Relaxed structures: P2/c MgWO4(11-1) on P21/c TaON(11-1)

1 cell of MgWO4(11-1) on 1 of TaON(11-1), with [101] along [101]; the film is strained by −2.9% and −3.7% in the plane and +2.9% along its normal. The learned potential PET-MAD placed the film on the substrate, for up to three pairs of terminations. DFT then relaxed up to 6 Å on each side of the interface, with the rest of the substrate held and the rest of the film rigid, and the same atoms of each slab alone.

The interface (14 Mg, 24 N, 80 O, 24 Ta and 14 W atoms), relaxed in r2SCAN+rVV10:
156
Lattice="6.5438 0 0 3.1038 6.3443 0 0 0 51.84" pbc="T T F"
O 4.089 2.143 6.569
N 1.186 1.317 6.867
N 5.754 4.385 6.911
O 5.665 0.135 7.326
Ta 5.869 2.36 7.336
O 2.901 4.214 7.618
Ta 4.271 5.789 7.579
Ta 2.66 2.187 7.914
Ta 7.475 5.063 7.883
N 3.007 0.143 8.349
N 7.354 3.153 8.586
O 4.774 2.341 8.934
O 3.967 6.031 9.51
N 7.826 5.365 9.9
N 2.562 2.02 10.085
Ta 5.969 6.264 10.389
Ta 7.719 3.397 10.63
O 5.7 4.272 10.6
O 6.407 1.862 10.942
Ta 4.399 2.723 10.857
Ta 9.214 6.247 11.129
N 3.019 4.136 11.385
N 4.255 0.787 11.613
O 1.554 0.071 11.944
O 7.421 3.72 12.617
N 4.733 3.007 12.951
N 9.066 6.002 13.181
Ta 2.867 3.895 13.438
Ta 4.587 1.079 13.712
O 2.597 1.918 13.669
Ta 1.284 0.357 13.914
O 6.378 5.863 13.957
Ta 6.108 3.886 14.187
N 6.453 1.779 14.444
N 4.242 4.774 14.675
O 8.098 4.061 15.009
O 4.317 1.366 15.681
N 1.629 0.652 16.015
N 5.963 3.648 16.246
Ta 6.307 1.541 16.503
O 9.141 5.908 16.734
Ta 4.587 5.069 16.777
O 3.274 3.509 17.021
Ta 7.828 4.348 16.979
Ta 3.004 1.532 17.252
N 6.453 5.769 17.509
N 7.683 2.42 17.74
O 4.994 1.707 18.074
O 4.317 5.356 18.746
N 8.185 4.638 19.074
N 2.865 1.3 19.31
Ta 6.309 5.522 19.57
Ta 1.49 2.716 19.804
O 6.026 3.566 19.816
O 6.7 1.152 20.027
Ta 4.723 1.97 20.07
Ta 3.003 5.545 20.322
N 3.347 3.414 20.626
N 4.57 0.032 20.824
O 4.988 5.795 21.143
O 7.7 2.957 21.76
N 5.126 2.138 22.131
N 2.891 5.399 22.397
Ta 3.177 3.138 22.663
Ta 4.958 0.311 23.043
O 6.67 5.186 23.102
Ta 4.741 5.927 23.121
O 2.999 1.183 23.205
Ta 6.477 3.176 23.304
N 4.623 4.028 23.602
N 6.634 1.259 24.014
O 1.829 3.393 24.055
O 8.275 6.002 25.09
O 4.768 6.012 25.223
O 6.254 3.813 25.52
Mg 8.199 4.092 25.919
W 6.546 0.835 25.965
O 3.566 3.5 26.156
O 1.345 1.986 26.358
W 4.945 4.573 26.48
Mg 3.257 1.514 26.578
O 5.24 1.629 26.905
O 3.52 5.872 27.3
O 6.263 6.006 27.275
O 7.986 4.181 28.106
O 5.293 4.053 28.256
O 3.162 2.144 28.55
Mg 5.093 2.237 29.034
O 7.024 1.783 29.142
W 6.632 5.478 29.06
O 4.885 0.243 29.343
W 1.828 2.912 29.438
Mg 3.38 6.111 29.38
O 5.29 6.222 29.949
O 3.137 4.326 30.223
O 6.998 4.188 30.383
O 4.867 2.476 31.081
O 2.192 2.349 31.243
O 6.586 0.45 31.512
Mg 1.965 0.544 32.027
W 3.492 3.765 32.025
O 3.905 0.103 32.145
O 4.858 4.883 32.309
W 5.271 1.221 32.428
Mg 6.798 4.441 32.427
O 8.722 4.535 32.941
O 6.572 2.636 33.21
O 3.897 2.51 33.373
O 1.766 0.796 34.072
O 5.635 0.67 34.233
O 6.588 5.115 34.503
W 6.935 2.085 35.016
Mg 8.512 5.209 35.018
O 3.908 4.767 35.136
O 1.757 3.203 35.299
Mg 3.697 2.761 35.418
W 5.274 5.885 35.419
O 5.621 2.855 35.932
O 3.471 0.956 36.201
O 0.796 0.83 36.363
O 8.313 5.46 37.063
O 5.638 5.334 37.224
O 3.488 3.435 37.494
W 3.834 0.405 38.007
Mg 5.411 3.529 38.009
O 7.35 3.087 38.127
O 5.2 1.523 38.29
Mg 0.596 1.082 38.409
W 2.173 4.205 38.41
O 2.52 1.175 38.923
O 3.473 5.62 39.192
O 7.342 5.495 39.354
O 5.212 3.76 40.077
O 2.53 3.651 40.205
O 6.925 1.735 40.487
Mg 2.332 1.811 40.907
W 3.85 5.037 40.996
O 4.271 1.38 41.141
O 5.199 6.164 41.288
W 5.637 2.505 41.434
Mg 7.139 5.691 41.431
O 9.081 5.8 41.931
O 6.87 3.899 42.255
O 4.212 3.801 42.365
O 2.104 2.066 42.903
O 5.924 1.939 43.244
O 6.935 6.29 43.489
Mg 5.819 0.047 43.881
W 7.157 3.406 44.143
W 2.537 0.946 44.228
Mg 3.989 3.903 44.445
O 4.29 6.03 44.435
O 8.621 4.457 44.459
O 5.843 4.085 45.058
O 1.031 2.063 45.245
O 3.597 1.943 45.268

The strained slab of P2/c MgWO4(11-1) alone (14 Mg, 56 O and 14 W atoms), relaxed in r2SCAN+rVV10:
84
Lattice="6.5438 0 0 3.1038 6.3443 0 0 0 33.6" pbc="T T F"
O 4.654 5.922 6.762
O 8.634 6.027 6.752
O 6.382 3.901 6.972
O 1.404 1.959 7.575
O 3.615 3.536 7.579
Mg 8.245 4.085 7.564
W 6.6 0.692 7.772
W 5.075 4.595 7.885
Mg 3.314 1.592 8.126
O 5.305 1.684 8.524
O 6.309 6.047 8.772
O 3.596 5.928 9.11
O 8.024 4.187 9.654
O 5.357 4.086 9.774
O 3.155 2.179 10.088
Mg 5.094 2.29 10.584
W 6.59 5.483 10.587
O 7.033 1.827 10.732
O 4.859 0.258 10.873
W 1.845 2.95 11.017
Mg 3.356 6.175 11.102
O 5.304 6.256 11.53
O 3.161 4.341 11.81
O 7.02 4.229 11.94
O 4.89 2.495 12.663
O 2.215 2.368 12.825
O 6.608 0.469 13.094
Mg 1.988 0.563 13.609
W 3.514 3.784 13.607
O 3.927 0.121 13.727
O 4.881 4.902 13.891
W 5.294 1.239 14.01
Mg 6.82 4.46 14.009
O 8.744 4.554 14.524
O 6.594 2.655 14.792
O 3.919 2.529 14.955
O 1.789 0.815 15.654
O 5.658 0.688 15.816
O 6.611 5.134 16.085
W 6.957 2.104 16.598
Mg 8.534 5.228 16.6
O 3.93 4.786 16.718
O 1.779 3.222 16.881
Mg 3.719 2.78 17
W 5.297 5.904 17.001
O 5.643 2.874 17.514
O 3.493 0.975 17.783
O 0.818 0.849 17.945
O 8.335 5.479 18.645
O 5.661 5.353 18.806
O 3.51 3.454 19.076
W 3.856 0.424 19.589
Mg 5.434 3.548 19.591
O 7.373 3.106 19.709
O 5.222 1.542 19.872
Mg 0.618 1.1 19.991
W 2.196 4.224 19.992
O 2.542 1.194 20.505
O 3.496 5.639 20.774
O 7.365 5.513 20.936
O 5.235 3.779 21.659
O 2.552 3.669 21.787
O 6.947 1.754 22.07
Mg 2.355 1.83 22.489
W 3.872 5.055 22.578
O 4.294 1.399 22.723
O 5.222 6.183 22.87
W 5.66 2.523 23.016
Mg 7.162 5.71 23.013
O 9.103 5.819 23.513
O 6.893 3.918 23.837
O 4.234 3.819 23.947
O 2.126 2.085 24.485
O 5.946 1.958 24.826
O 6.957 6.309 25.071
Mg 5.842 0.066 25.463
W 7.179 3.425 25.725
W 2.559 0.964 25.81
Mg 4.011 3.922 26.027
O 8.644 4.476 26.041
O 4.313 6.049 26.017
O 5.866 4.104 26.64
O 1.053 2.082 26.827
O 3.619 1.962 26.85
